Relaxed surfaces of MgGaInO4 (P4122)

Miller indices refer to the conventional cell with roughly a = 6.1 Å, c = 8.6 Å. A slab's termination, or an adsorbate's site, needn't be the most stable one. Unless it was free, the lattice is the bulk crystal's, which may come from another functional.

A (001) slab (16 Ga, 16 In, 16 Mg and 64 O atoms), relaxed in r2SCAN:
112
Lattice="8.5731 0 0 0 8.5731 0 0 0 31.4744" pbc="T T F"
O 7.938 1.03 8.089
Ga 1.342 0.652 8.196
In 5.393 0.998 8.211
O 3.086 1.195 8.172
O 1.186 3.191 8.231
In 1.19 5.338 8.25
O 3.25 5.317 8.169
O 7.731 5.555 8.246
O 5.481 7.558 8.207
O 5.184 2.95 8.289
Mg 3.246 3.307 8.313
O 0.99 7.472 8.286
Mg 7.502 7.517 8.317
Ga 4.297 6.441 9.203
Ga 8.462 2.403 9.274
O 1.079 1.048 10.211
Mg 5.293 3.282 10.289
In 7.424 5.452 10.31
O 3.153 7.547 10.331
O 5.398 1.101 10.419
In 3.254 1.155 10.43
O 3.242 3.259 10.38
O 7.356 3.28 10.393
O 5.299 5.355 10.384
Mg 1.02 7.461 10.426
O 7.549 7.585 10.375
O 1.08 5.396 10.455
Ga 6.462 -0.001 11.497
Ga 2.166 4.285 11.49
O 5.312 3.234 12.446
Mg 1.024 1.007 12.527
O 1.049 3.109 12.493
Mg 5.3 5.295 12.485
O 7.435 5.354 12.519
In 3.175 7.43 12.512
O 5.35 7.425 12.519
O 1.046 7.539 12.464
O 3.143 1.052 12.565
O 7.562 1.05 12.589
In 7.428 3.18 12.552
O 3.256 5.315 12.608
Ga 4.303 2.163 13.599
Ga 0.001 6.437 13.579
O 1.062 1.023 14.606
O 5.446 1.054 14.636
O 1.149 5.336 14.627
O 5.356 5.306 14.599
Mg 7.582 1.006 14.665
In 1.146 3.146 14.669
O 7.532 3.146 14.706
O 3.269 3.238 14.73
Mg 3.3 5.293 14.668
O 3.244 7.424 14.687
In 5.43 7.429 14.678
O 7.56 7.523 14.723
Ga 6.432 4.294 15.745
Ga 2.146 8.565 15.729
O 7.556 1.048 16.744
O 3.245 1.14 16.768
In 5.432 1.141 16.805
O 1.159 3.233 16.838
Mg 3.295 3.28 16.809
O 3.273 5.337 16.751
In 1.143 5.43 16.796
O 7.531 5.435 16.787
O 5.435 7.523 16.847
Mg 7.587 7.567 16.806
O 5.348 3.264 16.868
O 1.069 7.554 16.876
Ga 0.017 2.123 17.876
Ga 4.288 6.423 17.895
In 3.142 1.107 18.923
O 3.276 3.236 18.885
O 7.43 3.235 18.909
Mg 5.311 3.28 18.948
O 7.542 7.544 18.866
O 1.025 1.053 19.029
O 5.336 1.177 18.981
O 5.332 5.32 19.01
O 1.063 5.435 18.955
In 7.462 5.429 18.962
O 3.148 7.506 18.956
Mg 1.013 7.564 18.989
Ga 6.453 0.002 19.984
Ga 2.176 4.287 19.977
In 7.541 3.132 21.044
Mg 5.306 5.399 21.049
O 5.367 7.464 21.019
O 3.07 1.006 21.081
O 7.529 1.027 21.095
O 1.111 3.186 21.056
O 3.262 5.275 21.099
O 7.44 5.313 21.143
O 1.013 7.505 21.09
Mg 1.006 1.004 21.186
In 3.137 7.408 21.164
O 5.366 3.238 21.263
Ga 4.175 1.883 22.2
Ga 0.01 6.418 22.272
Mg 7.532 0.98 23.162
O 5.472 1.096 23.243
O 0.897 1.337 23.185
Mg 3.215 5.343 23.157
O 5.276 5.387 23.189
O 3.444 7.305 23.228
In 5.477 7.522 23.224
O 7.373 3.092 23.302
In 1.106 3.289 23.263
Ga 5.628 3.635 23.279
O 1.194 5.302 23.267
O 7.536 7.543 23.305
O 3.652 3.257 23.385

A (001) slab (8 Ga, 8 In, 8 Mg and 32 O atoms), relaxed in r2SCAN with the first 28 atoms held:
56
Lattice="6.0621 0 0 0 6.0621 0 0 0 30.4666" pbc="T T F"
Ga 4.554 4.554 11.454
Mg 0 1.422 12.524
In 3.031 1.426 12.524
O 1.477 2.967 12.55
O 4.585 2.967 12.499
O 1.468 6.044 12.461
O 4.594 6.044 12.588
Ga 1.508 4.554 13.595
O 0.018 1.468 14.603
O 3.095 4.585 14.641
Mg 4.64 0 14.666
O 3.095 1.477 14.692
In 4.636 3.031 14.666
O 0.018 4.594 14.729
Ga 1.508 1.508 15.737
O 4.594 0.018 16.745
O 1.477 3.095 16.783
O 4.585 3.095 16.833
Mg 0 4.64 16.808
In 3.031 4.636 16.808
O 1.468 0.018 16.871
Ga 4.554 1.508 17.879
Mg 1.422 0 18.95
O 2.967 1.477 18.925
In 1.426 3.031 18.95
O 6.044 4.594 18.887
O 6.044 1.468 19.013
O 2.967 4.585 18.975
Ga 1.206 1.505 7.282
O 4.612 0.013 8.151
O 4.606 3.095 8.213
O 1.479 3.185 8.175
O 1.478 5.947 8.228
In 3.138 4.597 8.264
Mg 5.985 4.596 8.32
Ga 4.53 1.532 9.253
O 2.946 1.477 10.32
O 6.048 4.598 10.337
O 6.059 1.469 10.378
In 1.433 3.044 10.404
O 2.975 4.589 10.407
Mg 1.433 6.052 10.39
Ga 4.551 4.545 20.003
O 4.576 2.979 21.011
In 3.032 1.431 21.133
Mg 6.029 1.433 21.099
O 1.476 2.956 21.143
O 4.586 6.033 21.084
O 1.464 6.06 21.077
Ga 1.546 4.548 22.238
Mg 4.625 5.953 23.142
O 5.793 1.475 23.153
In 4.623 3.167 23.185
O 3.129 4.607 23.219
O 3.431 1.475 23.269
O 0.018 4.609 23.294

A (110) slab (12 Ga, 12 In, 12 Mg and 48 O atoms), relaxed in r2SCAN:
84
Lattice="8.5731 0 0 0 8.5672 0 0 0 27.1796" pbc="T T F"
O 3.19 6.486 8.133
O 5.383 8.506 8.133
In 3.268 0.023 8.228
O 1.138 0.189 8.224
O 7.435 6.236 8.224
In 5.305 6.402 8.228
O 2.984 2.027 8.296
O 7.575 2.187 8.257
Mg 0.983 2.259 8.349
O 0.998 4.239 8.257
Mg 7.591 4.167 8.349
O 5.589 4.399 8.296
Ga 0 7.496 8.57
Ga 6.421 1.152 9.146
Ga 2.152 5.273 9.146
O 0.96 6.579 10.145
O 7.613 8.413 10.145
O 5.363 2.07 10.439
In 3.177 2.192 10.358
In 5.396 4.234 10.358
O 3.21 4.355 10.439
O 5.405 6.455 10.439
O 3.168 8.538 10.439
Mg 1.173 0.152 10.505
O 1.03 2.106 10.455
O 7.543 4.32 10.455
Mg 7.4 6.273 10.505
Ga 0 3.213 11.494
Ga 4.287 7.496 11.503
In 7.438 0.016 12.417
In 1.135 6.41 12.417
O 1.048 0.001 12.496
O 3.247 2.202 12.537
O 5.326 4.224 12.537
O 7.525 6.425 12.496
O 5.344 0.057 12.558
Mg 5.302 2.141 12.561
O 7.431 2.137 12.558
O 1.142 4.288 12.558
Mg 3.271 4.285 12.561
O 3.23 6.368 12.558
Ga 2.206 1.071 13.59
Ga 6.367 5.354 13.59
Mg 5.302 0.001 14.619
O 7.431 0.005 14.621
O 5.344 2.084 14.622
O 3.23 4.341 14.622
O 1.142 6.421 14.621
Mg 3.271 6.424 14.619
O 5.326 6.485 14.642
O 3.247 8.507 14.642
O 1.048 2.141 14.683
O 7.525 4.284 14.683
In 7.438 2.126 14.762
In 1.135 4.299 14.762
Ga 4.287 3.213 15.677
Ga 0 7.496 15.685
O 1.03 0.036 16.725
O 5.363 0.072 16.741
Mg 1.173 1.99 16.674
O 3.168 2.171 16.741
O 5.405 4.254 16.741
Mg 7.4 4.436 16.674
O 3.21 6.354 16.741
O 7.543 6.389 16.725
In 5.396 6.475 16.822
In 3.177 8.517 16.822
O 7.613 2.296 17.035
O 0.96 4.13 17.035
Ga 6.421 0.99 18.033
Ga 2.152 5.436 18.033
Ga 0 3.213 18.61
Mg 7.591 6.542 18.831
Mg 0.983 8.45 18.831
O 2.984 0.115 18.883
O 5.589 6.31 18.883
O 0.998 6.47 18.923
O 7.575 8.522 18.923
O 1.138 1.953 18.956
In 3.268 2.118 18.952
O 5.383 2.203 19.046
O 3.19 4.223 19.046
In 5.305 4.307 18.952
O 7.435 4.473 18.956

A (210) slab (16 Ga, 16 In, 16 Mg and 64 O atoms), relaxed in r2SCAN:
112
Lattice="8.5672 0 0 0 13.5552 0 0 0 25.2533" pbc="T T F"
O 4.228 0.506 6.995
O 4.145 7.545 7.152
Mg 2.316 7.755 7.577
In 4.577 2.386 7.827
O 6.521 2.847 7.768
O 2.159 9.586 7.844
Mg 4.208 9.514 7.865
O 6.141 9.649 7.924
O 2.532 2.762 8.01
Ga 5.038 6.425 8.214
Ga 3.434 13.081 8.184
In 6.467 11.524 8.513
O 0.019 11.664 8.511
In 2.084 4.636 8.631
O 0.027 4.865 8.584
O 4.256 4.853 8.596
O 4.213 11.486 8.567
Ga 7.492 3.458 9.149
In 8.474 0.09 9.221
O 2.027 6.765 9.186
O 6.518 6.866 9.177
Ga 1.06 10.223 9.161
O 6.381 13.494 9.217
O 2.081 0.071 9.287
Mg 8.556 6.679 9.332
Mg 6.456 8.839 9.709
O 4.271 8.694 9.837
O 8.534 8.758 9.756
O 0.086 2.069 9.854
Mg 2.214 2.067 9.921
O 4.299 1.963 9.967
Mg 4.304 3.951 10.564
O 6.371 4.069 10.598
Ga 3.155 7.428 10.629
In 4.283 10.705 10.627
O 6.455 10.77 10.607
Ga 5.389 0.651 10.658
O 2.214 4.027 10.676
O 2.111 10.83 10.659
In 6.384 6.084 11.223
O 4.223 6.018 11.271
O 0.003 6.158 11.281
O 4.302 12.795 11.322
O 8.536 12.967 11.307
In 2.13 12.895 11.358
O 6.378 8.153 11.833
O 2.085 1.394 11.904
O 6.528 1.4 11.918
Mg 0.027 1.472 11.887
In 8.521 8.282 11.875
Ga 1.073 4.728 11.959
O 2.111 8.187 11.974
Ga 7.489 11.535 11.993
Mg 6.423 3.352 12.521
O 4.355 3.334 12.572
O 8.489 3.399 12.578
O 0.071 10.221 12.682
Mg 2.139 10.203 12.732
O 4.206 10.156 12.675
Ga 3.205 2.02 13.26
O 6.395 5.369 13.279
Ga 5.356 8.828 13.294
O 2.245 12.155 13.335
O 6.368 12.161 13.35
In 4.237 5.273 13.378
O 2.094 5.403 13.421
Mg 4.311 12.083 13.367
O 4.252 0.588 13.947
In 6.414 0.66 13.895
O 0.018 0.76 13.932
O 4.286 7.397 13.973
In 2.101 7.471 14.03
O 8.506 7.537 13.982
O 6.394 2.725 14.594
In 0 2.85 14.626
O 2.171 2.785 14.646
Ga 7.438 6.128 14.625
O 6.497 9.529 14.577
Ga 1.105 12.904 14.596
O 2.088 9.486 14.655
Mg 0.02 9.604 14.689
Mg 6.497 11.488 15.332
O 0.015 11.592 15.286
O 8.555 4.862 15.416
O 4.369 11.486 15.399
Mg 2.172 4.716 15.544
O 4.25 4.797 15.498
Mg 4.272 6.876 15.922
O 2.097 0.061 16.036
In 4.191 13.465 16.033
O 6.364 13.485 15.966
Ga 5.343 3.332 16.092
O 2.234 6.69 16.076
O 6.311 6.791 16.068
Ga 3.209 10.097 16.105
In 6.368 8.919 16.622
O 4.303 1.891 16.742
In 2.183 2.031 16.741
O 8.497 2.069 16.686
O 4.31 8.69 16.67
O 8.54 8.702 16.658
Ga 0.755 7.131 17.039
Ga 7.717 0.474 17.069
O 6.815 10.794 17.243
O 1.858 3.906 17.33
O 6.443 3.969 17.41
Mg 8.492 4.042 17.389
In 0.294 11.169 17.426
O 2.237 10.708 17.485
Mg 6.6 5.8 17.676
O 8.429 6.01 18.102
O 8.512 13.049 18.259

A (111) slab (12 Ga, 12 In, 12 Mg and 48 O atoms), relaxed in r2SCAN with the first 34 atoms held:
84
Lattice="8.5731 0 0 4.2865 9.5797 0 0 0 25.8079" pbc="T T F"
Mg 3.281 3.378 10.917
O 5.337 3.426 10.963
O 9.717 3.379 10.971
Mg 5.292 8.109 11.035
O 7.429 8.153 11.003
O 11.809 8.174 11.046
Ga 10.726 6.701 11.455
O 1.051 0.397 11.947
O 5.43 0.444 11.939
O 3.236 5.228 11.865
O 7.429 5.25 11.907
Mg 5.292 5.294 11.875
Mg 7.567 0.445 11.993
Ga 8.573 3.822 12.422
O 3.233 2.399 12.817
In 5.422 2.418 12.836
O 5.312 7.132 12.846
O 7.548 2.324 12.883
O 9.627 7.125 12.946
In 7.438 7.151 12.949
Ga 2.133 0.952 13.372
In 3.152 4.333 13.794
O 5.34 4.36 13.798
O 9.598 4.352 13.898
O 7.52 9.085 13.927
In 9.708 9.067 13.908
O 11.834 9.161 13.86
Ga 4.287 7.662 14.321
O 1.051 1.508 14.796
O 5.43 1.461 14.804
Mg 7.567 1.46 14.75
O 3.143 6.235 14.837
Mg 9.579 6.191 14.868
O 7.522 6.256 14.879
O 10.843 9.038 6.928
O 3.334 0.646 7.117
Mg 5.271 0.746 7.306
Mg 9.745 7.567 7.914
Ga 6.853 8.878 7.939
O 7.714 7.289 7.953
O 5.326 2.477 8.095
Mg 3.335 2.367 8.177
O 1.343 2.479 8.191
O 11.66 6.973 8.184
In 11.759 9.063 8.798
In 9.603 4.287 9.033
Ga 4.034 5.797 9.036
O 3.228 4.212 9.074
O 7.508 4.333 9.05
O 5.377 9.027 9.054
O 9.547 9.137 9.129
Ga 6.419 2.873 9.469
In 7.49 6.282 9.824
O 9.646 6.23 9.945
In 1.103 1.433 10.009
O 7.521 1.356 9.989
O 3.24 1.487 10.086
O 5.379 6.285 10.125
Ga 4.272 0.031 10.548
Ga 6.415 4.826 15.254
O 7.437 3.353 15.681
Mg 7.39 8.178 15.722
O 3.116 3.336 15.83
Mg 9.501 3.38 15.755
O 5.357 8.18 15.782
O 9.599 7.957 15.903
Ga 4.297 1.905 16.248
O 3.283 0.427 16.712
O 7.478 0.49 16.718
In 3.342 5.213 16.736
In 1.124 0.626 16.843
O 5.417 5.259 16.82
O 9.777 5.272 16.77
Ga 10.894 8.595 17.233
In 7.147 2.477 17.583
O 9.174 2.513 17.619
Ga 9.155 6.753 17.585
O 7.439 7.207 17.633
In 5.377 7.219 17.72
O 5.188 2.257 17.822
O 3.299 7.064 17.767
Mg 7.756 9.069 18.444
O 9.621 8.296 18.566
O 5.77 9.052 18.612

A (211) slab (16 Ga, 16 In, 16 Mg and 64 O atoms), relaxed in r2SCAN with the first 49 atoms held:
112
Lattice="10.495 0 0 -3.4919 11.6061 0 0 0 24.523" pbc="T T F"
O 3.538 1.78 10.308
O 1.767 7.728 10.319
O 0.957 10.545 10.305
O 2.581 4.769 10.385
O 6.936 7.695 10.351
O 6.149 10.498 10.376
Ga 1.751 1.322 10.636
Ga -0.003 7.122 10.654
Mg 5.245 0.744 10.888
In -0.824 3.757 10.929
Mg 2.68 9.562 10.928
In 4.32 3.632 11.006
In 3.499 6.643 11.044
Mg -2.675 9.433 11.007
Ga 8.739 0.257 11.288
Ga 7.001 6.077 11.294
O 3.46 11.363 11.547
O 6.119 2.567 11.583
O -0.952 8.431 11.6
O 4.351 8.516 11.59
O -1.803 11.292 11.601
O 0.916 2.687 11.66
O 0.062 5.547 11.666
O 5.231 5.504 11.681
In 0.002 10.242 12.184
Mg 1.748 4.535 12.339
O 4.371 0.535 12.828
O 3.435 3.475 12.935
O 8.76 3.508 12.904
O 7.95 6.325 12.89
O 1.808 9.246 12.854
O 7.039 9.166 12.892
O 9.575 0.549 12.969
O 2.648 6.278 12.961
Ga 6.991 2.902 13.238
Ga 5.253 8.708 13.22
Mg -0.822 5.343 13.513
Mg -1.748 8.131 13.473
In 2.678 11.143 13.514
In -0.002 2.423 13.629
Mg 4.318 5.213 13.592
In -2.673 11.018 13.591
Ga 3.5 1.857 13.878
Ga 1.745 7.643 13.872
O -0.041 7.143 14.131
O 6.041 4.211 14.185
O 0.849 4.296 14.174
O 5.19 7.072 14.186
O -0.874 9.953 14.168
Mg 1.975 1.464 7.476
O 0.934 9.236 7.52
O 1.98 5.956 7.576
O 3.457 0.379 7.712
O 8.769 0.344 7.804
O 2.714 3.129 7.76
O 7.131 6.016 7.766
O 8.157 3.261 7.883
O 6.35 8.96 7.878
In 2.169 7.835 8.207
Mg 4.295 2.065 8.373
Mg 8.839 5.023 8.362
Ga 5.527 5.663 8.447
In 7.996 7.849 8.447
In 6.941 10.811 8.447
Ga 3.704 11.354 8.447
Mg 9.567 2.112 8.461
Ga 1.831 4.496 8.613
Ga 0.084 10.388 8.604
O 0.794 1.102 8.954
O 6.035 1.067 8.978
O 0.046 3.915 8.95
O 5.201 3.913 8.984
O -0.842 6.763 9.039
O 3.531 9.66 9.02
O -1.707 9.818 9.034
O 4.381 6.919 9.053
In 7.031 2.908 9.528
Mg 5.256 8.69 9.627
O 7.867 4.763 10.314
O 8.793 1.849 10.355
O 7.063 1.338 14.227
O 4.42 10.051 14.239
O 1.747 1.289 14.354
In 7.012 6.061 14.833
Mg 8.681 0.247 14.965
O 4.52 2.135 15.524
O 8.826 5.069 15.497
O 7.929 7.92 15.485
O 9.611 2.022 15.589
O 3.487 4.831 15.612
O 2.581 7.934 15.551
O 6.925 10.864 15.587
O 1.655 10.953 15.552
Ga 1.653 4.467 15.875
Ga -0.089 10.266 15.872
Mg 5.373 3.954 16.028
Mg 6.268 1.17 16.06
Ga 8.484 3.388 16.1
In 4.24 6.784 16.149
Ga 6.701 9.109 16.074
Mg 0.748 1.001 16.233
In -0.39 7.014 16.243
In 3.394 9.759 16.208
O 5.916 5.727 16.621
O 4.143 11.564 16.649
O 6.91 2.911 16.752
O 5.14 8.643 16.837
O 1.555 2.812 16.86
O -1.057 11.588 16.864
In 3.246 1.79 17.047
O 0.879 5.647 16.972
O -0.108 8.86 16.969

A (110) slab (24 Ga, 24 In, 24 Mg and 96 O atoms), relaxed in r2SCAN:
168
Lattice="8.5672 0 0 0 17.1462 0 0 0 27.2196" pbc="T T F"
O 6.557 9.349 7.804
O 6.635 1.102 7.926
O 4.626 2.928 8.111
In 6.569 7.209 8.14
O 0.085 7.398 8.105
O 4.807 11.527 8.08
O 0.038 16.025 8.136
In 0.143 0.961 8.219
In 0.016 9.521 8.18
O 2.016 10.075 8.212
O 8.307 11.706 8.219
O 2.244 13.863 8.238
In 6.495 16.092 8.243
O 2.229 1.447 8.311
O 8.449 3.071 8.306
O 6.163 5.15 8.276
O 2.307 5.262 8.253
O 4.507 7.779 8.254
Mg 1.699 12.02 8.296
O 6.075 13.979 8.314
O 4.444 16.496 8.281
Mg 1.823 3.429 8.383
Mg 4.209 4.913 8.44
Ga 4.157 1.19 8.533
Ga 6.509 3.087 8.472
Ga 4.803 9.678 8.502
Ga 6.541 12.129 8.458
Mg 4.136 13.504 8.483
Ga 1.167 6.344 9.222
Ga 1.13 14.939 9.257
O 6.612 3.337 10.341
O 8.557 5.33 10.312
O 4.251 9.558 10.328
In 2.126 9.724 10.344
O 6.606 12.049 10.337
O 8.525 13.941 10.33
O 8.506 1.105 10.412
Mg 0.021 3.268 10.436
O 2.053 3.281 10.415
O 4.329 5.243 10.41
Mg 6.443 5.332 10.373
In 4.26 7.368 10.368
O 6.47 7.39 10.351
O 2.111 7.513 10.388
O 8.503 9.705 10.36
Mg 0.012 11.823 10.446
O 2.044 11.893 10.353
O 4.294 13.87 10.43
In 4.222 15.985 10.449
O 2.075 16.085 10.443
O 6.429 16.051 10.414
O 4.129 0.989 10.455
Mg 6.42 14.037 10.456
In 2.034 1.149 10.605
Ga 7.474 8.558 11.446
Ga 7.47 0.001 11.542
Ga 3.189 4.271 11.52
Ga 3.152 12.852 11.51
In 6.388 3.132 12.427
In 6.371 11.745 12.397
O 0.012 3.22 12.513
O 6.399 5.324 12.456
In 0.001 5.431 12.45
O 4.199 7.516 12.505
O 0.047 7.554 12.544
Mg 2.12 7.568 12.541
O 2.179 9.629 12.498
Mg 4.264 9.571 12.507
O 6.335 9.623 12.493
O 4.23 11.698 12.535
O 8.563 11.817 12.49
O 6.391 13.954 12.511
In 8.56 14.012 12.485
Mg 4.262 0.992 12.613
O 6.329 1.02 12.597
O 4.238 3.113 12.576
O 2.153 5.435 12.585
O 2.138 14.004 12.616
O 0.043 16.132 12.622
O 4.199 16.089 12.595
O 2.169 1.032 12.689
Mg 2.129 16.119 12.67
Ga 5.317 6.438 13.532
Ga 1.053 10.674 13.568
Ga 1.034 2.135 13.688
Ga 5.337 15.046 13.652
O 6.453 7.541 14.531
Mg 6.412 9.6 14.549
O 6.436 3.138 14.634
O 8.521 5.46 14.644
O 2.046 7.553 14.623
Mg 8.546 7.581 14.606
O 4.327 9.588 14.597
O 8.483 9.631 14.625
O 6.422 11.715 14.604
O 4.331 1.019 14.676
Mg 6.404 1.005 14.679
O 8.483 1.057 14.714
O 4.295 5.354 14.707
In 4.276 11.708 14.735
O 2.107 11.765 14.708
O 4.279 13.902 14.73
O 8.514 14.021 14.684
O 2.051 16.096 14.727
O 6.463 16.091 14.721
Mg 8.547 16.148 14.712
In 4.284 3.142 14.769
O 2.116 3.249 14.764
In 2.105 5.441 14.792
In 2.088 13.974 14.823
Ga 7.472 4.302 15.7
Ga 3.186 8.572 15.678
Ga 7.436 12.867 15.71
Ga 3.19 0.016 15.774
In 6.318 7.424 16.615
O 6.395 1.06 16.832
Mg 2.159 3.241 16.847
O 0.046 3.33 16.81
Mg 4.305 5.305 16.784
O 6.337 5.292 16.805
O 4.222 7.468 16.807
O 8.413 7.584 16.764
O 6.359 9.634 16.777
O 2.146 9.668 16.806
In 8.506 9.734 16.771
Mg 2.136 11.683 16.764
O 0.011 11.849 16.79
Mg 4.296 13.896 16.773
O 2.187 1.183 16.868
In 8.544 1.205 16.851
O 4.273 3.243 16.908
O 2.328 5.236 16.878
O 4.241 11.778 16.89
O 2.322 13.67 16.883
O 6.328 13.826 16.867
O 4.219 16.015 16.86
In 6.409 15.996 16.876
O 8.534 16.162 16.892
Ga 5.45 2.229 17.998
Ga 5.414 10.781 17.963
Ga 2.225 5.486 18.748
Ga 8.44 7.384 18.686
Mg 8.42 12.215 18.736
Ga 0.519 16.042 18.717
Mg 8.493 3.661 18.779
Mg 6.107 5.145 18.837
Ga 2.257 13.59 18.762
O 1.879 3.423 18.944
O 4.165 5.502 18.913
O 6.512 7.126 18.908
O 0.161 9.224 18.939
O 1.791 11.74 18.906
Mg 5.982 13.699 18.924
O 0.224 0.794 18.965
O 6.591 3.311 18.966
In 4.427 7.612 19.001
In 2.212 9.627 18.977
O 6.528 11.857 18.982
O 4.024 14.013 19.001
O 6.299 15.644 19.007
In 4.299 16.199 19.04
O 4.369 1.175 19.115
In 2.286 1.364 19.08
O 0.343 5.645 19.108
O 4.321 9.694 19.084
O 0.523 14.193 19.139
O 2.351 7.472 19.293
O 2.274 16.37 19.416
